Relaxed structures from a DFT study of interstitial Al at the Si core of the basal 90° Shockley partial in SiC (P63mc)

They can include metastable forms and reference structures, such as a clean host or a free molecule. Learned potentials proposed many of the starting structures, and made any amorphous part.

The defect in the dipole's cell (AlC448Si448, charge +3), relaxed in r2SCAN:
897
Lattice="19.5527 -20.1928 -1.5565 17.7566 20.1928 1.5522 0 0 12.3107" pbc="T T T"
Si 8.975 -2.384 -0.182
C 8.891 -5.503 -0.063
C 17.581 -17.965 -0.002
Si 19.38 -17.34 -0.001
C 19.457 -15.448 -0.006
Si 15.947 -14.792 -0.009
Si 21.249 -14.823 -0.007
C 15.97 -12.905 -0.011
C 21.285 -12.92 -0.01
Si 14.209 -12.272 -0.012
Si 19.516 -12.286 -0.009
Si 24.855 -12.312 -0.018
C 14.204 -10.403 -0.014
C 19.522 -10.394 -0.009
C 24.867 -10.396 -0.013
Si 12.431 -9.786 -0.019
Si 17.745 -9.763 -0.009
Si 23.086 -9.757 -0.009
Si 28.435 -9.767 -0.018
C 12.412 -7.917 -0.021
C 17.722 -7.872 -0.007
C 23.08 -7.84 -0.005
C 28.445 -7.83 -0.017
Si 8.884 -7.349 -0.038
Si 14.172 -7.28 -0.012
Si 19.489 -7.242 -0.004
Si 24.862 -7.206 -0.005
Si 30.241 -7.217 -0.02
C 14.13 -5.405 -0.005
C 19.436 -5.35 0.001
C 24.839 -5.279 0.001
C 30.268 -5.293 -0.025
Si 10.645 -4.885 -0.018
Si 5.412 -4.81 -0.02
Si 15.873 -4.748 0
Si 21.197 -4.712 0.003
Si 32.096 -4.702 -0.01
Si 26.631 -4.632 0.001
C 10.654 -3.055 -0.005
C 5.494 -2.925 -0.016
C 15.774 -2.857 0.012
C 21.08 -2.814 0.012
C 32.18 -2.797 -0.01
C 26.598 -2.649 0.016
Si 13.986 -2.253 0.011
Si 3.796 -2.236 0.015
Si 19.253 -2.201 0.013
Si 24.689 -2.149 0.034
Si 30.411 -2.13 -0.005
C 13.784 -0.366 0.037
C 19.036 -0.314 0.026
C 36 -0.302 0.016
C 30.757 -0.243 0.035
Si 0.503 0.324 0.025
Si 17.223 0.313 0.028
Si 22.515 0.387 0.032
Si 32.563 0.364 0.024
C 4.06 -0.345 0.078
C 24.478 -0.222 0.066
Si 5.938 0.244 0.128
Si 11.988 0.23 0.077
Al 26.899 0.223 0.305
Si 9.405 0.205 1.206
C 8.074 -3.027 1.365
C 8.968 2.096 1.417
C 20.238 -17.979 1.539
C 22.123 -15.464 1.533
C 16.805 -15.434 1.529
Si 23.924 -14.851 1.525
Si 18.59 -14.806 1.53
C 13.322 -12.891 1.524
C 18.624 -12.911 1.529
C 23.955 -12.938 1.523
Si 16.861 -12.278 1.527
Si 22.182 -12.296 1.528
C 11.549 -10.411 1.519
C 16.861 -10.397 1.527
C 22.193 -10.393 1.529
C 27.541 -10.408 1.521
Si 9.774 -9.803 1.515
Si 15.087 -9.773 1.525
Si 20.411 -9.762 1.531
Si 25.762 -9.76 1.526
C 9.765 -7.943 1.507
C 15.064 -7.893 1.526
C 20.393 -7.86 1.534
C 25.764 -7.831 1.531
Si 11.53 -7.322 1.524
Si 16.824 -7.256 1.532
Si 22.168 -7.23 1.535
Si 27.552 -7.199 1.525
C 6.259 -5.455 1.516
C 11.51 -5.464 1.53
C 16.773 -5.371 1.538
C 22.121 -5.328 1.54
C 27.561 -5.266 1.525
Si 8.031 -4.874 1.457
Si 13.241 -4.786 1.533
Si 18.524 -4.728 1.542
Si 23.892 -4.685 1.539
Si 29.4 -4.68 1.533
C 2.893 -2.87 1.545
C 13.168 -2.896 1.548
C 23.783 -2.774 1.542
C 29.478 -2.785 1.538
Si 6.376 -2.356 1.529
Si 11.395 -2.309 1.53
Si 21.933 -2.181 1.547
Si 33.124 -2.18 1.547
C 30.073 2.276 1.535
C 24.891 2.41 1.539
Si 5.187 2.797 1.548
Si 10.751 2.758 1.52
Si 31.869 2.896 1.544
Si 26.647 2.989 1.511
C 5.251 4.699 1.539
C 10.687 4.661 1.534
C 16.065 4.714 1.547
C 21.391 4.755 1.542
C 26.67 4.827 1.5
C 31.918 4.776 1.538
Si 7.059 5.307 1.511
Si 12.467 5.316 1.543
Si 17.829 5.36 1.546
Si 23.131 5.421 1.538
Si 28.431 5.463 1.536
C 7.079 7.231 1.528
C 12.444 7.227 1.543
C 17.797 7.253 1.543
C 23.117 7.289 1.533
C 28.425 7.317 1.533
Si 10.655 7.852 1.539
Si 16.009 7.872 1.544
Si 21.335 7.897 1.539
Si 26.653 7.926 1.529
C 10.659 9.773 1.542
C 16.008 9.766 1.545
C 21.329 9.768 1.539
C 26.645 9.777 1.527
Si 14.23 10.401 1.545
Si 19.556 10.401 1.543
Si 24.867 10.39 1.533
C 14.254 12.31 1.548
C 19.574 12.289 1.545
C 24.868 12.252 1.532
Si 16.044 12.929 1.548
Si 21.349 12.902 1.542
C 21.393 14.782 1.544
C 18.411 -2.833 1.552
Si 16.604 -2.217 1.554
Si 27.695 -2.16 1.559
C 11.155 -0.421 1.598
C 1.35 -0.316 1.559
C 16.388 -0.331 1.575
C 21.705 -0.29 1.553
C 28.193 -0.33 1.574
C 33.35 -0.283 1.569
Si 3.159 0.304 1.573
Si 14.562 0.286 1.594
Si 19.879 0.334 1.552
Si 35.169 0.337 1.56
Si 29.906 0.384 1.558
C 3.357 2.195 1.556
C 14.379 2.179 1.557
C 19.717 2.223 1.551
Si 16.144 2.825 1.555
Si 21.445 2.878 1.556
C 16.099 14.825 1.553
Si 17.898 15.451 1.553
C 18.007 17.348 1.562
Si 16.261 17.994 1.562
Si 24.983 0.582 1.733
C 6.748 -0.522 1.762
C 8.279 -0.526 2.476
Si 27.221 0.521 2.847
Si 8.81 -2.356 2.909
Si 8.883 -7.336 3.042
C 8.88 -5.479 3.02
C 26.559 -2.715 3.014
C 27.507 2.344 3.029
Si 7.943 2.719 2.975
C 7.955 4.643 3.029
C 17.58 -17.964 3.07
Si 19.377 -17.339 3.074
C 19.455 -15.447 3.07
Si 15.957 -14.778 3.067
Si 21.247 -14.821 3.069
C 15.977 -12.897 3.067
C 21.284 -12.919 3.067
Si 14.213 -12.272 3.063
Si 19.515 -12.286 3.068
Si 24.857 -12.314 3.06
C 14.207 -10.404 3.063
C 19.521 -10.394 3.069
C 24.868 -10.399 3.065
Si 12.434 -9.791 3.058
Si 17.744 -9.765 3.068
Si 23.086 -9.761 3.069
Si 28.435 -9.767 3.062
C 12.419 -7.927 3.057
C 17.721 -7.873 3.07
C 23.076 -7.846 3.072
C 28.445 -7.833 3.066
Si 14.174 -7.282 3.063
Si 19.489 -7.243 3.073
Si 24.856 -7.211 3.071
Si 30.24 -7.217 3.076
C 14.133 -5.407 3.068
C 19.437 -5.35 3.079
C 24.827 -5.292 3.073
C 30.267 -5.295 3.087
Si 5.412 -4.815 3.065
Si 10.619 -4.829 3.051
Si 15.872 -4.746 3.077
Si 21.198 -4.711 3.081
Si 32.091 -4.698 3.079
Si 26.616 -4.648 3.052
C 5.5 -2.939 3.075
C 10.577 -2.936 3.06
C 15.769 -2.854 3.088
C 21.087 -2.81 3.089
C 32.172 -2.788 3.091
Si 3.79 -2.246 3.084
Si 13.976 -2.247 3.093
Si 19.26 -2.2 3.09
Si 24.646 -2.141 3.074
Si 30.396 -2.115 3.101
C 13.695 -0.366 3.148
C 3.976 -0.349 3.116
C 19.06 -0.312 3.096
C 36.019 -0.303 3.091
C 30.672 -0.218 3.137
Si 0.519 0.322 3.103
Si 17.242 0.314 3.1
Si 22.465 0.356 3.12
Si 32.516 0.369 3.109
C 6.071 2.132 3.071
C 11.66 2.121 3.091
C 17.066 2.206 3.091
C 22.339 2.25 3.093
C 32.701 2.256 3.082
Si 2.496 2.832 3.098
Si 13.447 2.784 3.096
Si 18.812 2.848 3.091
Si 34.492 2.871 3.084
Si 24.041 2.961 3.107
Si 29.276 2.954 3.072
C 13.375 4.682 3.084
C 18.738 4.732 3.084
C 24.024 4.813 3.084
C 29.29 4.816 3.068
Si 9.759 5.278 3.068
Si 15.151 5.337 3.086
Si 20.489 5.383 3.083
Si 25.778 5.445 3.063
Si 31.069 5.43 3.078
C 9.759 7.209 3.077
C 15.121 7.24 3.084
C 20.462 7.266 3.079
C 25.772 7.303 3.062
Si 7.979 7.86 3.07
Si 13.332 7.86 3.083
Si 18.678 7.884 3.081
Si 23.991 7.911 3.072
Si 29.314 7.925 3.073
C 13.333 9.768 3.084
C 18.673 9.767 3.081
C 23.985 9.77 3.072
Si 11.555 10.415 3.081
Si 16.898 10.401 3.083
Si 22.21 10.396 3.077
C 11.571 12.343 3.084
C 16.921 12.298 3.086
C 22.219 12.272 3.079
Si 13.371 12.947 3.087
Si 18.703 12.92 3.085
Si 23.992 12.873 3.071
C 18.757 14.809 3.089
C 13.415 14.852 3.091
Si 20.544 15.429 3.086
Si 15.229 15.465 3.092
C 15.33 17.367 3.099
Si 18.919 17.98 3.1
C 24.231 -0.268 3.156
Si 5.77 0.241 3.151
Si 11.816 0.221 3.193
Si 8.341 0.214 4.297
C 8.06 -3.006 4.498
C 26.841 -0.249 4.497
C 8.797 2.082 4.507
C 20.235 -17.977 4.613
C 22.122 -15.462 4.607
C 16.81 -15.431 4.607
Si 18.593 -14.805 4.609
Si 23.923 -14.849 4.6
C 13.326 -12.882 4.603
C 18.625 -12.911 4.608
C 23.955 -12.937 4.599
Si 16.862 -12.277 4.606
Si 22.181 -12.296 4.605
C 11.55 -10.412 4.596
C 16.861 -10.396 4.607
C 22.192 -10.394 4.607
C 27.54 -10.41 4.598
Si 9.774 -9.803 4.588
Si 15.087 -9.772 4.603
Si 20.411 -9.762 4.608
Si 25.762 -9.76 4.604
C 9.766 -7.945 4.579
C 15.063 -7.891 4.604
C 20.393 -7.859 4.612
C 25.762 -7.832 4.608
Si 11.529 -7.319 4.587
Si 16.824 -7.255 4.609
Si 22.168 -7.229 4.612
Si 27.547 -7.194 4.604
C 6.26 -5.461 4.597
C 11.508 -5.458 4.583
C 16.772 -5.371 4.615
C 22.124 -5.326 4.618
C 27.538 -5.254 4.603
Si 8.023 -4.865 4.556
Si 13.248 -4.797 4.607
Si 18.523 -4.728 4.619
Si 23.899 -4.683 4.62
Si 29.345 -4.62 4.612
C 2.896 -2.865 4.625
C 13.182 -2.918 4.62
C 18.41 -2.833 4.626
C 23.806 -2.771 4.634
C 29.338 -2.628 4.619
Si 11.415 -2.363 4.631
Si 6.38 -2.297 4.612
Si 16.605 -2.217 4.627
Si 21.938 -2.181 4.634
Si 33.144 -2.179 4.618
Si 27.382 -2.094 4.579
C 16.402 -0.331 4.634
C 33.375 -0.284 4.621
Si 14.588 0.288 4.647
Si 19.87 0.33 4.647
Si 35.177 0.337 4.623
C 3.372 2.19 4.64
C 14.394 2.181 4.629
C 19.713 2.222 4.632
C 24.95 2.289 4.618
C 30.142 2.385 4.616
Si 10.681 2.685 4.603
Si 5.207 2.783 4.632
Si 16.151 2.827 4.628
Si 21.444 2.875 4.63
Si 31.903 2.94 4.618
Si 26.657 2.982 4.586
C 10.655 4.62 4.614
C 5.258 4.689 4.619
C 16.068 4.716 4.623
C 21.39 4.755 4.621
C 26.664 4.829 4.595
C 31.941 4.807 4.618
Si 7.066 5.293 4.59
Si 12.45 5.296 4.62
Si 17.831 5.362 4.622
Si 23.129 5.431 4.616
Si 28.429 5.455 4.606
C 7.082 7.223 4.606
C 12.436 7.216 4.62
C 17.798 7.254 4.62
C 23.115 7.295 4.612
C 28.427 7.313 4.609
Si 10.653 7.852 4.616
Si 16.01 7.872 4.621
Si 21.334 7.899 4.617
Si 26.654 7.917 4.605
C 10.659 9.773 4.619
C 16.008 9.766 4.622
C 21.328 9.77 4.617
C 26.643 9.771 4.604
Si 14.231 10.402 4.622
Si 19.556 10.401 4.62
Si 24.869 10.39 4.61
C 14.255 12.31 4.623
C 19.573 12.288 4.623
C 24.869 12.255 4.609
Si 16.045 12.929 4.625
Si 21.348 12.901 4.62
C 16.101 14.825 4.628
C 21.392 14.78 4.623
Si 17.899 15.451 4.629
C 18.011 17.349 4.637
Si 16.266 17.993 4.639
C 6.596 -0.402 4.692
C 1.366 -0.317 4.651
C 21.679 -0.296 4.658
Si 3.188 0.299 4.674
Si 25.087 0.394 4.667
Si 29.993 0.532 4.736
C 11.025 -0.534 4.841
C 9.484 -0.554 5.517
Si 27.893 0.55 5.777
Si 8.975 -2.385 5.974
C 17.589 -17.964 6.15
C 19.459 -15.447 6.148
Si 15.952 -14.788 6.144
Si 21.251 -14.822 6.148
C 15.972 -12.902 6.145
C 21.286 -12.919 6.145
Si 14.212 -12.267 6.14
Si 19.517 -12.286 6.146
Si 24.855 -12.312 6.138
C 14.206 -10.4 6.141
C 19.522 -10.394 6.147
C 24.867 -10.398 6.143
Si 12.432 -9.785 6.135
Si 17.745 -9.763 6.145
Si 23.085 -9.76 6.146
Si 28.436 -9.768 6.138
C 12.412 -7.916 6.134
C 17.721 -7.872 6.148
C 28.445 -7.833 6.14
Si 8.884 -7.349 6.116
Si 14.172 -7.28 6.144
Si 24.858 -7.211 6.149
Si 30.24 -7.216 6.137
C 8.891 -5.503 6.092
C 30.268 -5.292 6.134
Si 10.645 -4.885 6.138
Si 5.412 -4.81 6.135
Si 32.099 -4.704 6.145
C 5.494 -2.925 6.139
C 32.191 -2.803 6.146
Si 30.429 -2.122 6.148
C 11.688 2.122 6.147
C 27.535 2.359 6.112
Si 7.954 2.723 6.094
Si 24.051 2.944 6.139
Si 29.289 3.006 6.139
C 7.959 4.646 6.129
C 24.027 4.803 6.144
Si 9.759 5.282 6.148
Si 25.779 5.443 6.135
C 25.773 7.302 6.146
Si 7.979 7.859 6.147
Si 23.992 7.911 6.149
Si 29.315 7.926 6.148
C 23.986 9.771 6.15
Si 23.992 12.87 6.15
Si 19.384 -17.339 6.153
C 23.076 -7.845 6.151
Si 19.488 -7.243 6.151
C 14.131 -5.405 6.15
C 19.434 -5.352 6.157
C 24.831 -5.293 6.156
Si 15.873 -4.748 6.156
Si 21.194 -4.714 6.158
Si 26.62 -4.643 6.151
C 10.654 -3.055 6.151
C 15.775 -2.856 6.167
C 21.076 -2.817 6.165
C 26.567 -2.701 6.164
Si 13.986 -2.253 6.166
Si 3.796 -2.236 6.17
Si 19.251 -2.201 6.167
Si 24.67 -2.14 6.189
C 13.785 -0.366 6.191
C 4.06 -0.345 6.233
C 19.029 -0.315 6.176
C 24.357 -0.251 6.227
C 36.012 -0.303 6.165
C 30.831 -0.248 6.195
Si 11.989 0.23 6.232
Si 0.508 0.324 6.176
Si 17.221 0.312 6.181
Si 22.507 0.36 6.187
Si 32.588 0.359 6.171
C 6.102 2.142 6.188
C 17.059 2.205 6.171
C 22.346 2.248 6.166
C 32.717 2.254 6.156
Si 2.492 2.835 6.172
Si 13.46 2.795 6.159
Si 18.806 2.848 6.168
Si 34.501 2.874 6.162
C 13.38 4.689 6.16
C 18.734 4.732 6.162
C 29.302 4.849 6.153
Si 15.155 5.34 6.16
Si 20.486 5.383 6.158
Si 31.079 5.443 6.153
C 9.76 7.211 6.154
C 15.123 7.241 6.16
C 20.461 7.266 6.155
Si 13.333 7.858 6.158
Si 18.677 7.884 6.159
C 13.335 9.765 6.159
C 18.672 9.767 6.159
Si 11.558 10.409 6.159
Si 16.898 10.401 6.161
Si 22.21 10.395 6.155
C 11.578 12.329 6.162
C 16.921 12.299 6.163
C 22.219 12.271 6.157
Si 13.375 12.943 6.163
Si 18.702 12.92 6.162
C 13.424 14.846 6.166
C 18.758 14.81 6.166
Si 20.544 15.432 6.165
Si 15.235 15.463 6.169
C 15.344 17.363 6.175
Si 18.921 17.98 6.18
Si 5.937 0.244 6.283
Si 9.405 0.205 7.361
C 8.074 -3.027 7.521
C 28.19 -0.266 7.471
Si 8.031 -4.874 7.613
Si 27.675 -2.139 7.615
C 8.968 2.096 7.572
Si 26.65 2.977 7.63
C 20.238 -17.978 7.696
C 22.123 -15.464 7.688
C 16.81 -15.43 7.684
Si 23.924 -14.851 7.68
Si 18.595 -14.804 7.685
C 13.324 -12.885 7.678
C 18.626 -12.91 7.684
C 23.955 -12.938 7.679
Si 16.863 -12.275 7.682
Si 22.182 -12.296 7.684
C 11.549 -10.409 7.675
C 16.861 -10.395 7.683
C 22.192 -10.393 7.686
C 27.541 -10.408 7.677
Si 9.774 -9.801 7.668
Si 15.087 -9.772 7.681
Si 20.41 -9.762 7.686
Si 25.762 -9.76 7.682
C 9.766 -7.942 7.662
C 15.064 -7.892 7.682
C 20.392 -7.861 7.69
C 25.764 -7.831 7.687
Si 11.53 -7.321 7.679
Si 16.824 -7.255 7.687
Si 22.166 -7.231 7.69
Si 27.552 -7.199 7.681
C 6.259 -5.455 7.671
C 11.51 -5.463 7.686
C 16.773 -5.37 7.694
C 22.118 -5.331 7.696
C 27.561 -5.268 7.679
Si 13.242 -4.785 7.688
Si 18.524 -4.727 7.698
Si 23.887 -4.689 7.692
Si 29.396 -4.672 7.685
C 2.894 -2.87 7.7
C 13.168 -2.896 7.703
C 18.412 -2.832 7.708
C 23.77 -2.787 7.698
C 29.469 -2.767 7.687
Si 6.376 -2.356 7.684
Si 11.396 -2.309 7.686
Si 16.604 -2.216 7.71
Si 21.923 -2.181 7.702
Si 33.139 -2.181 7.695
C 1.35 -0.316 7.715
C 16.389 -0.33 7.731
C 21.667 -0.295 7.707
C 33.396 -0.285 7.712
Si 3.16 0.304 7.729
Si 14.563 0.286 7.75
Si 19.865 0.331 7.706
Si 35.193 0.336 7.711
Si 29.968 0.391 7.685
C 3.357 2.196 7.711
C 14.378 2.179 7.713
C 19.711 2.222 7.703
C 30.092 2.288 7.672
C 24.907 2.383 7.701
Si 5.187 2.797 7.704
Si 10.751 2.758 7.675
Si 16.143 2.824 7.709
Si 21.44 2.876 7.697
Si 31.887 2.902 7.686
C 5.251 4.699 7.694
C 10.688 4.661 7.689
C 16.064 4.714 7.702
C 21.388 4.754 7.695
C 26.675 4.817 7.686
C 31.925 4.782 7.693
Si 7.059 5.307 7.667
Si 12.467 5.316 7.698
Si 17.828 5.36 7.7
Si 23.128 5.42 7.684
Si 28.432 5.47 7.681
C 7.079 7.231 7.683
C 12.444 7.227 7.698
C 17.797 7.253 7.698
C 23.115 7.288 7.687
C 28.424 7.321 7.689
Si 10.655 7.851 7.695
Si 16.009 7.872 7.699
Si 21.334 7.897 7.693
Si 26.652 7.928 7.681
C 10.66 9.772 7.697
C 16.008 9.766 7.7
C 21.329 9.769 7.694
C 26.644 9.778 7.682
Si 14.23 10.401 7.7
Si 19.556 10.401 7.698
Si 24.867 10.39 7.687
C 14.254 12.309 7.702
C 19.574 12.289 7.7
C 24.867 12.252 7.687
Si 16.045 12.928 7.703
Si 21.349 12.902 7.696
C 16.101 14.823 7.707
C 21.393 14.782 7.699
Si 17.899 15.45 7.707
C 18.011 17.347 7.716
Si 16.267 17.993 7.715
C 11.155 -0.421 7.753
Si 24.974 0.53 7.786
C 6.748 -0.521 7.918
C 8.279 -0.526 8.631
Si 27.063 0.43 8.68
C 26.572 -2.673 9.15
Si 8.81 -2.356 9.064
Si 7.943 2.719 9.131
C 17.579 -17.962 9.228
Si 19.378 -17.338 9.23
C 19.456 -15.446 9.226
Si 15.967 -14.77 9.223
Si 21.248 -14.821 9.225
C 15.98 -12.892 9.222
C 21.284 -12.918 9.223
Si 14.214 -12.271 9.22
Si 19.516 -12.286 9.224
Si 24.857 -12.314 9.216
C 14.207 -10.404 9.219
C 19.522 -10.394 9.225
C 24.868 -10.398 9.221
Si 12.434 -9.79 9.214
Si 17.744 -9.764 9.224
Si 23.086 -9.759 9.224
Si 28.435 -9.766 9.218
C 12.419 -7.926 9.213
C 17.721 -7.872 9.227
C 23.078 -7.843 9.228
C 28.445 -7.83 9.222
Si 8.883 -7.335 9.197
Si 14.174 -7.281 9.219
Si 19.489 -7.242 9.229
Si 24.859 -7.206 9.226
Si 30.241 -7.216 9.229
C 8.88 -5.479 9.175
C 14.133 -5.406 9.224
C 19.437 -5.35 9.236
C 24.832 -5.282 9.228
C 30.268 -5.291 9.238
Si 5.412 -4.815 9.221
Si 10.619 -4.829 9.206
Si 15.872 -4.746 9.233
Si 21.198 -4.711 9.238
Si 32.097 -4.702 9.231
Si 26.621 -4.633 9.194
C 5.499 -2.939 9.231
C 10.577 -2.936 9.216
C 15.769 -2.853 9.244
C 32.181 -2.794 9.24
Si 3.79 -2.246 9.24
Si 13.976 -2.247 9.248
Si 19.258 -2.199 9.248
Si 24.633 -2.138 9.215
Si 30.411 -2.13 9.234
C 30.743 -0.238 9.233
Si 32.569 0.368 9.231
C 6.071 2.132 9.227
C 11.66 2.121 9.247
C 17.064 2.206 9.247
C 22.323 2.25 9.241
C 32.713 2.259 9.232
Si 18.809 2.848 9.243
Si 34.504 2.875 9.235
Si 24.017 2.961 9.226
Si 29.343 3 9.19
C 7.955 4.643 9.184
C 13.375 4.682 9.24
C 18.736 4.732 9.239
C 24.017 4.813 9.232
C 29.295 4.833 9.221
Si 9.759 5.278 9.223
Si 15.151 5.337 9.242
Si 20.487 5.383 9.234
Si 31.085 5.443 9.229
Si 25.764 5.464 9.203
C 9.759 7.208 9.232
C 15.122 7.24 9.239
C 20.461 7.266 9.233
C 25.767 7.314 9.217
Si 7.979 7.86 9.226
Si 13.332 7.86 9.239
Si 18.677 7.884 9.236
Si 23.986 7.916 9.225
Si 29.314 7.929 9.226
C 13.333 9.767 9.239
C 18.673 9.768 9.237
C 23.984 9.773 9.227
Si 11.555 10.414 9.237
Si 16.898 10.401 9.238
Si 22.209 10.398 9.232
C 11.572 12.342 9.239
C 16.921 12.298 9.241
C 22.219 12.273 9.234
Si 13.373 12.945 9.241
Si 18.702 12.92 9.24
Si 23.991 12.873 9.226
C 13.419 14.848 9.245
C 18.758 14.809 9.244
Si 20.544 15.429 9.241
Si 15.234 15.462 9.247
C 21.086 -2.81 9.25
C 13.696 -0.366 9.304
C 3.975 -0.348 9.272
C 19.057 -0.312 9.257
C 24.191 -0.267 9.26
C 36.023 -0.303 9.253
Si 5.769 0.242 9.306
Si 11.816 0.221 9.349
Si 0.522 0.322 9.262
Si 17.239 0.314 9.259
Si 22.438 0.356 9.256
C 27.548 2.268 9.262
Si 2.496 2.832 9.254
Si 13.447 2.784 9.251
C 15.34 17.362 9.254
Si 18.92 17.98 9.256
Si 8.341 0.214 10.453
C 26.859 -0.213 10.556
Si 9.774 -9.803 10.744
C 9.766 -7.945 10.735
Si 11.529 -7.319 10.743
C 11.508 -5.458 10.739
Si 8.023 -4.865 10.712
C 8.06 -3.006 10.654
Si 27.43 -2.096 10.713
Si 25.031 0.424 10.716
C 8.797 2.082 10.662
Si 26.553 3.066 10.744
C 26.655 4.864 10.745
Si 7.066 5.293 10.746
C 20.232 -17.977 10.77
C 22.121 -15.463 10.763
C 16.809 -15.432 10.764
Si 18.593 -14.805 10.766
Si 23.923 -14.849 10.755
C 13.322 -12.888 10.758
C 18.625 -12.911 10.764
C 23.955 -12.937 10.755
Si 16.862 -12.276 10.764
Si 22.182 -12.295 10.761
C 11.549 -10.412 10.752
C 16.861 -10.396 10.763
C 22.193 -10.392 10.763
C 27.54 -10.409 10.754
Si 15.087 -9.772 10.759
Si 20.411 -9.761 10.764
Si 25.763 -9.758 10.759
C 15.063 -7.891 10.76
C 20.395 -7.857 10.767
C 25.763 -7.827 10.764
Si 16.824 -7.255 10.765
Si 22.171 -7.226 10.768
Si 27.547 -7.189 10.758
C 6.26 -5.461 10.753
C 16.772 -5.37 10.771
C 22.129 -5.321 10.774
C 27.539 -5.234 10.755
Si 13.248 -4.796 10.763
Si 18.523 -4.728 10.775
Si 23.903 -4.677 10.775
Si 29.35 -4.623 10.762
C 2.895 -2.864 10.781
C 13.182 -2.918 10.776
C 18.41 -2.833 10.784
C 23.815 -2.759 10.792
C 29.35 -2.621 10.762
Si 11.415 -2.363 10.786
Si 6.38 -2.297 10.767
Si 16.605 -2.217 10.784
Si 21.939 -2.178 10.792
Si 33.14 -2.18 10.774
C 6.597 -0.402 10.848
C 1.364 -0.316 10.81
C 16.402 -0.331 10.793
C 21.692 -0.29 10.821
C 33.362 -0.28 10.783
Si 3.187 0.299 10.831
Si 14.588 0.288 10.805
Si 19.869 0.334 10.807
Si 35.175 0.339 10.784
Si 30.155 0.519 10.794
Si 28.068 1.156 10.754
C 3.371 2.19 10.796
C 14.394 2.181 10.785
C 19.709 2.223 10.787
C 24.907 2.306 10.755
C 30.176 2.41 10.767
Si 10.681 2.685 10.759
Si 5.207 2.783 10.788
Si 16.151 2.828 10.785
Si 21.435 2.88 10.777
Si 31.94 2.963 10.775
C 10.655 4.62 10.769
C 5.258 4.689 10.774
C 16.069 4.716 10.779
C 21.387 4.757 10.775
C 31.951 4.821 10.771
Si 12.45 5.296 10.775
Si 17.831 5.362 10.778
Si 23.123 5.435 10.766
Si 28.434 5.462 10.762
C 7.081 7.223 10.761
C 12.436 7.216 10.775
C 17.798 7.254 10.776
C 23.113 7.297 10.766
C 28.426 7.315 10.765
Si 10.653 7.852 10.771
Si 16.011 7.872 10.777
Si 21.332 7.9 10.771
Si 26.651 7.925 10.758
C 10.659 9.773 10.774
C 16.008 9.766 10.777
C 21.327 9.771 10.772
C 26.644 9.775 10.759
Si 14.231 10.402 10.777
Si 19.555 10.401 10.776
Si 24.867 10.392 10.764
C 14.255 12.31 10.779
C 19.573 12.289 10.778
C 24.869 12.257 10.764
Si 16.045 12.929 10.781
Si 21.348 12.902 10.775
C 16.102 14.824 10.784
C 21.391 14.78 10.778
Si 17.9 15.451 10.785
C 18.012 17.349 10.794
Si 16.268 17.993 10.795
C 11.025 -0.534 10.997
C 9.484 -0.554 11.673
C 27.506 2.279 12.194
Si 7.954 2.723 12.25
C 6.102 2.141 12.343
C 11.688 2.122 12.302
C 17.061 2.205 12.328
C 22.336 2.258 12.318
C 32.71 2.257 12.318
Si 2.491 2.835 12.328
Si 13.46 2.796 12.315
Si 18.808 2.849 12.326
Si 34.501 2.874 12.322
Si 24.026 2.961 12.307
Si 29.313 2.994 12.329
C 7.959 4.646 12.284
C 13.38 4.689 12.315
C 18.736 4.733 12.318
C 24.022 4.813 12.295
C 29.29 4.831 12.305
Si 9.759 5.282 12.303
Si 15.155 5.341 12.316
Si 20.487 5.383 12.315
Si 31.08 5.439 12.311
Si 25.766 5.468 12.299
C 9.76 7.211 12.309
C 15.124 7.241 12.315
C 20.461 7.266 12.312
C 25.768 7.316 12.298
Si 7.979 7.86 12.303
Si 13.333 7.859 12.313
Si 18.677 7.884 12.315
Si 23.987 7.917 12.304
Si 29.313 7.926 12.307
C 13.335 9.765 12.314
C 18.672 9.768 12.315
C 23.984 9.774 12.305
Si 11.558 10.409 12.314
Si 16.898 10.401 12.317
Si 22.209 10.397 12.31
C 11.578 12.33 12.316
C 16.921 12.299 12.319
C 22.219 12.272 12.312
Si 13.375 12.943 12.319
Si 18.702 12.921 12.318
Si 23.992 12.87 12.306
C 13.424 14.847 12.322
C 18.757 14.81 12.323
Si 20.544 15.432 12.321
Si 15.234 15.463 12.324
C 15.34 17.365 12.33
Si 18.92 17.981 12.337
